Relaxed structures: I41md TaAs(001) on Pm-3m SrTiO3(100)

5 cells of TaAs(001) on 4 of SrTiO3(100), with [120] along [010]; the film is strained by +1.5% and +1.5% in the plane and −1.1% along its normal. The learned potential PET-MAD placed the film on the substrate, for up to three pairs of terminations. DFT then relaxed up to 6 Å on each side of the interface, with the rest of the substrate held and the rest of the film rigid, and the same atoms of each slab alone.

The interface (20 As, 60 O, 20 Sr, 20 Ta and 20 Ti atoms), relaxed in r2SCAN+rVV10:
140
Lattice="7.804 0 0 0 7.804 0 0 0 43.2" pbc="T T F"
O 1.948 1.948 7.025
O 5.85 1.948 7.025
O 1.948 5.85 7.025
O 5.85 5.85 7.025
Sr 0.004 0.002 7.233
Sr 3.906 0.002 7.233
Sr 0.004 3.904 7.233
Sr 3.906 3.904 7.233
Ti 1.952 1.952 8.925
Ti 5.854 1.952 8.925
Ti 1.952 5.854 8.925
Ti 5.854 5.854 8.925
O 3.901 1.949 8.971
O 7.803 1.949 8.971
O 1.95 3.9 8.97
O 5.852 3.9 8.97
O 3.901 5.851 8.971
O 7.803 5.851 8.971
O 1.95 7.802 8.97
O 5.852 7.802 8.97
O 1.95 1.949 10.936
O 5.852 1.949 10.936
O 1.95 5.851 10.936
O 5.852 5.851 10.936
Sr 0.002 0.001 10.979
Sr 3.904 0.001 10.979
Sr 0.002 3.903 10.979
Sr 3.904 3.903 10.979
O 1.951 0 12.871
O 5.853 0 12.871
O 0 1.951 12.871
Ti 1.951 1.951 12.871
O 3.902 1.951 12.871
Ti 5.853 1.951 12.871
O 1.951 3.902 12.871
O 5.853 3.902 12.871
O 0 5.853 12.871
Ti 1.951 5.853 12.871
O 3.902 5.853 12.871
Ti 5.853 5.853 12.871
Sr 0 0 14.822
Sr 3.902 0 14.822
O 1.951 1.951 14.822
O 5.853 1.951 14.822
Sr 0 3.902 14.822
Sr 3.902 3.902 14.822
O 1.951 5.853 14.822
O 5.853 5.853 14.822
O 1.951 0 16.773
O 5.853 0 16.773
O 0 1.951 16.773
Ti 1.951 1.951 16.773
O 3.902 1.951 16.773
Ti 5.853 1.951 16.773
O 1.951 3.902 16.773
O 5.853 3.902 16.773
O 0 5.853 16.773
Ti 1.951 5.853 16.773
O 3.902 5.853 16.773
Ti 5.853 5.853 16.773
Sr 0 0 18.724
Sr 3.902 0 18.724
O 1.951 1.951 18.724
O 5.853 1.951 18.724
Sr 0 3.902 18.724
Sr 3.902 3.902 18.724
O 1.951 5.853 18.724
O 5.853 5.853 18.724
O 1.952 0 20.457
O 5.852 0 20.735
O 0.011 1.949 20.698
Ti 1.954 1.909 20.657
Ti 5.849 1.948 20.685
O 3.927 1.958 20.681
O 5.853 3.902 20.653
O 7.779 5.847 20.68
Ti 1.948 5.895 20.657
O 3.89 5.853 20.697
Ti 5.856 5.856 20.684
O 1.95 3.902 20.81
Sr 3.997 3.901 22.505
Sr 7.708 3.902 22.505
Sr 7.734 0.048 22.612
O 2.04 1.549 22.577
O 1.861 6.254 22.576
Sr 3.971 7.756 22.613
O 5.921 2.013 22.692
O 5.784 5.79 22.692
O 1.95 3.902 23.92
Ti 2.183 2.116 24.368
Ti 1.717 5.689 24.369
O 0.212 1.909 24.573
O 4.027 2.265 24.647
O 7.677 5.537 24.646
O 3.688 5.892 24.573
O 5.852 -0.001 24.654
Ti 6.13 1.925 24.739
Ti 5.574 5.878 24.738
O 5.851 3.901 25.117
O 1.949 7.802 25.174
Ta 1.014 1.42 26.565
Ta 4.381 3.116 26.574
Ta 7.323 4.686 26.573
Ta 2.886 6.38 26.566
Ta 5.852 7.803 26.772
As 1.95 3.9 27.318
As 3.527 0.862 27.581
As 6.631 2.359 27.594
As 5.072 5.442 27.594
As 0.373 6.939 27.581
Ta 5.061 1.558 29.506
Ta 0.433 3.148 29.452
Ta 3.466 4.653 29.453
Ta 6.643 6.243 29.506
Ta 1.95 7.802 29.504
As 7.424 0.8 30.427
As 2.723 2.343 30.423
As 5.852 3.901 30.424
As 1.176 5.458 30.423
As 4.28 7.001 30.427
Ta 3.511 0.779 32.357
Ta 6.632 2.34 32.357
Ta 1.95 3.901 32.357
Ta 5.072 5.462 32.357
Ta 0.389 7.022 32.357
As 1.171 1.559 33.316
As 4.293 3.12 33.316
As 7.414 4.681 33.316
As 2.732 6.241 33.316
As 5.853 7.802 33.316
Ta 7.418 0.779 35.311
Ta 2.735 2.339 35.311
Ta 5.857 3.9 35.311
Ta 1.174 5.461 35.311
Ta 4.296 7.022 35.311
As 5.072 1.557 36.25
As 0.389 3.118 36.25
As 3.511 4.679 36.25
As 6.633 6.239 36.25
As 1.95 7.8 36.25

The strained slab of I41md TaAs(001) alone (20 As and 20 Ta atoms), relaxed in r2SCAN+rVV10:
40
Lattice="7.804 0 0 0 7.804 0 0 0 23.04" pbc="T T F"
As 5.067 1.556 6.728
As 0.385 3.116 6.727
As 3.506 4.677 6.728
As 6.628 6.238 6.728
As 1.946 7.799 6.727
Ta 7.409 0.775 7.777
Ta 2.726 2.336 7.777
Ta 5.848 3.897 7.777
Ta 1.165 5.458 7.777
Ta 4.286 7.019 7.777
Ta 5.071 1.555 9.522
Ta 0.389 3.116 9.522
Ta 3.51 4.676 9.522
Ta 6.632 6.237 9.522
Ta 1.95 7.798 9.522
As 7.412 0.775 10.457
As 2.73 2.335 10.457
As 5.851 3.896 10.457
As 1.169 5.457 10.457
As 4.29 7.018 10.457
Ta 3.51 0.774 12.351
Ta 6.631 2.335 12.351
Ta 1.949 3.896 12.351
Ta 5.071 5.457 12.351
Ta 0.388 7.018 12.351
As 1.17 1.554 13.31
As 4.291 3.115 13.31
As 7.413 4.676 13.31
As 2.731 6.237 13.31
As 5.852 7.798 13.31
Ta 7.416 0.774 15.305
Ta 2.734 2.335 15.305
Ta 5.856 3.896 15.305
Ta 1.173 5.456 15.305
Ta 4.295 7.017 15.305
As 5.071 1.552 16.244
As 0.388 3.113 16.244
As 3.51 4.674 16.244
As 6.631 6.235 16.244
As 1.949 7.796 16.244

The interface (20 As, 60 O, 20 Sr, 20 Ta and 20 Ti atoms), relaxed in r2SCAN+rVV10:
140
Lattice="7.804 0 0 0 7.804 0 0 0 43.2" pbc="T T F"
O 1.989 0.035 6.936
O 5.891 0.035 6.936
O 0.046 1.979 6.942
O 3.948 1.979 6.942
O 1.989 3.937 6.936
O 5.891 3.937 6.936
O 0.046 5.881 6.942
O 3.948 5.881 6.942
Ti 1.89 1.905 7.029
Ti 5.792 1.905 7.029
Ti 1.89 5.806 7.029
Ti 5.792 5.806 7.029
Sr 3.867 3.886 8.77
Sr 7.769 3.886 8.77
Sr 3.867 7.787 8.77
Sr 7.769 7.787 8.77
O 1.97 1.957 8.87
O 5.872 1.957 8.87
O 1.97 5.859 8.87
O 5.872 5.859 8.87
O 1.979 0.001 10.821
O 5.881 0.001 10.821
Ti 1.908 1.948 10.838
Ti 5.81 1.948 10.838
O 0.022 1.952 10.82
O 3.924 1.952 10.82
O 1.979 3.902 10.821
O 5.881 3.902 10.821
Ti 1.908 5.85 10.838
Ti 5.81 5.85 10.838
O 0.022 5.854 10.82
O 3.924 5.854 10.82
Sr 0 0 12.759
Sr 3.902 0 12.759
O 1.951 1.951 12.759
O 5.853 1.951 12.759
Sr 0 3.902 12.759
Sr 3.902 3.902 12.759
O 1.951 5.853 12.759
O 5.853 5.853 12.759
O 1.951 0 14.711
O 5.853 0 14.711
O 0 1.951 14.711
Ti 1.951 1.951 14.711
O 3.902 1.951 14.711
Ti 5.853 1.951 14.711
O 1.951 3.902 14.711
O 5.853 3.902 14.711
O 0 5.853 14.711
Ti 1.951 5.853 14.711
O 3.902 5.853 14.711
Ti 5.853 5.853 14.711
Sr 0 0 16.661
Sr 3.902 0 16.661
O 1.951 1.951 16.661
O 5.853 1.951 16.661
Sr 0 3.902 16.661
Sr 3.902 3.902 16.661
O 1.951 5.853 16.661
O 5.853 5.853 16.661
O 1.951 0 18.612
O 5.853 0 18.612
O 0 1.951 18.612
Ti 1.951 1.951 18.612
O 3.902 1.951 18.612
Ti 5.853 1.951 18.612
O 1.951 3.902 18.612
O 5.853 3.902 18.612
O 0 5.853 18.612
Ti 1.951 5.853 18.612
O 3.902 5.853 18.612
Ti 5.853 5.853 18.612
Sr 3.902 3.902 20.447
Sr 0 0 20.455
Sr 3.902 0 20.497
Sr 0 3.902 20.5
O 2.006 1.93 20.613
O 5.847 1.883 20.616
O 1.958 5.921 20.616
O 5.799 5.873 20.613
O 0.039 1.947 22.543
Ti 5.894 1.912 22.471
Ti 1.978 1.986 22.461
O 1.948 3.939 22.506
O 5.858 3.865 22.507
Ti 5.828 5.817 22.461
Ti 1.912 5.891 22.472
O 7.767 5.856 22.543
O 1.976 0.043 22.7
O 3.939 1.902 22.677
O 3.868 5.902 22.677
O 5.831 7.761 22.7
Sr 3.903 3.902 24.082
Sr 0.002 -0.001 24.17
Sr 0.002 3.901 24.277
Sr 3.903 0 24.369
O 6.302 1.814 24.865
O 2.08 2.468 24.903
O 5.727 5.335 24.904
O 1.506 5.989 24.865
Ta 6.679 1.665 26.785
Ta 2.366 3.046 26.758
Ta 5.444 4.755 26.758
Ta 1.125 6.134 26.785
Ta 3.905 0.001 27.517
As 1.348 0.799 27.585
As 0.003 3.899 27.646
As 6.459 7.001 27.588
As 4.603 2.493 27.839
As 3.206 5.311 27.838
Ta 3.067 1.532 29.738
Ta 6.253 3.186 29.707
Ta 1.557 4.615 29.706
Ta 4.743 6.27 29.738
Ta 0.003 7.803 29.662
As 5.487 0.806 30.663
As 0.745 2.327 30.651
As 3.905 3.901 30.678
As 7.065 5.474 30.651
As 2.323 6.995 30.662
Ta 1.564 0.779 32.599
Ta 4.685 2.34 32.599
Ta 0.003 3.901 32.599
Ta 3.125 5.462 32.599
Ta 6.246 7.022 32.599
As 7.028 1.559 33.558
As 2.346 3.12 33.558
As 5.467 4.681 33.558
As 0.785 6.242 33.558
As 3.906 7.802 33.558
Ta 5.471 0.779 35.553
Ta 0.788 2.34 35.553
Ta 3.91 3.9 35.553
Ta 7.031 5.461 35.553
Ta 2.349 7.022 35.553
As 3.125 1.557 36.492
As 6.246 3.118 36.492
As 1.564 4.679 36.492
As 4.686 6.24 36.492
As 0.003 7.8 36.492
